Relaxed structures: Im-3m Li(100) on P3121 GeO2(01-11)

3 cells of Li(100) on 1 of GeO2(01-11), with [01-1] along [2-1-10]; the film is strained by +0.3% and −3.9% in the plane and +3.8% along its normal. The learned potential PET-MAD placed the film on the substrate, for up to three pairs of terminations. DFT then relaxed up to 6 Å on each side of the interface, with the rest of the substrate held and the rest of the film rigid, and the same atoms of each slab alone.

The interface (Ge18Li21O36), relaxed in r2SCAN+rVV10:
75
Lattice="4.9275 0 0 2.4637 7.081 0 0 0 46.08" pbc="T T F"
O 1.922 3.822 6.615
Ge 1.347 3.501 8.131
O 4.547 3.68 8.485
O 1.713 1.775 8.674
O 2.029 4.395 9.548
Ge 3.739 4.542 9.728
Ge 1.084 0.762 9.85
O 4.21 6.26 9.859
O 4.343 1.021 10.264
O 4.205 3.881 11.311
O 1.928 1.11 11.718
Ge 3.634 0.478 11.751
O 6.314 5.869 11.891
Ge 5.172 4.695 12.49
O 4.369 1.251 13.126
Ge 1.1 1.782 13.233
O 1.296 3.524 13.242
O 4.19 5.61 13.605
O 1.726 1.236 14.767
O 3.76 3.322 15.13
Ge 3.564 5.064 15.139
O 6.833 5.595 15.246
Ge 2.727 2.137 15.889
O 4.369 5.761 16.532
O 3.76 0.952 16.648
Ge 6.027 6.292 16.639
O 1.726 3.039 17.011
O 6.654 5.745 18.173
O 1.296 0.75 18.536
Ge 1.1 2.492 18.545
O 4.369 3.023 18.652
Ge 2.727 6.647 19.294
O 1.905 3.189 19.937
Ge 3.564 3.72 20.044
O 3.76 5.462 20.053
O 4.19 0.467 20.416
O 4.19 3.173 21.578
O 6.223 5.26 21.941
Ge 6.027 7.001 21.95
O 1.905 0.451 22.057
Ge 5.176 4.079 22.7
O 4.37 0.664 23.313
Ge 1.115 1.139 23.448
O 1.231 2.905 23.54
O 4.121 4.943 23.812
O 1.829 0.611 24.935
Ge 3.41 4.602 25.353
O 6.761 5.375 25.352
O 3.41 2.922 25.817
Ge 1.992 1.773 26.338
O 4.295 5.334 26.725
Ge 5.939 6.008 26.764
O 3.359 0.67 27.092
Li 4.547 2.244 27.212
O 6.617 5.536 28.287
Li 3.491 5.28 28.491
Li 3.763 0.205 29.031
Li 6.15 4.606 29.815
Li 1.284 1.131 30.53
Li 3.773 2.878 30.719
Li 3.756 5.495 32.02
Li 3.74 0.456 32.218
Li 1.291 3.186 32.461
Li 1.279 0.696 34.122
Li 3.743 3.057 34.122
Li 6.207 5.417 34.122
Li 3.74 0.699 35.871
Li 1.277 3.059 35.871
Li 3.74 5.419 35.871
Li 1.275 0.703 37.628
Li 3.739 3.063 37.628
Li 6.202 5.424 37.628
Li 3.735 0.705 39.538
Li 1.271 3.065 39.538
Li 3.735 5.425 39.538

The strained slab of Im-3m Li(100) alone (Li21), relaxed in r2SCAN+rVV10:
21
Lattice="4.9275 0 0 2.4637 7.081 0 0 0 24" pbc="T T F"
Li 3.735 0.691 6.499
Li 1.271 3.051 6.495
Li 3.734 5.413 6.498
Li 1.271 0.692 8.434
Li 3.735 3.05 8.434
Li 6.199 5.408 8.433
Li 3.736 0.687 10.242
Li 1.273 3.047 10.244
Li 3.736 5.409 10.243
Li 1.273 0.684 11.997
Li 3.737 3.045 11.997
Li 6.201 5.405 11.997
Li 3.734 0.687 13.745
Li 1.271 3.047 13.745
Li 3.734 5.407 13.745
Li 1.269 0.691 15.503
Li 3.733 3.051 15.503
Li 6.197 5.412 15.503
Li 3.729 0.693 17.413
Li 1.265 3.053 17.413
Li 3.729 5.413 17.413
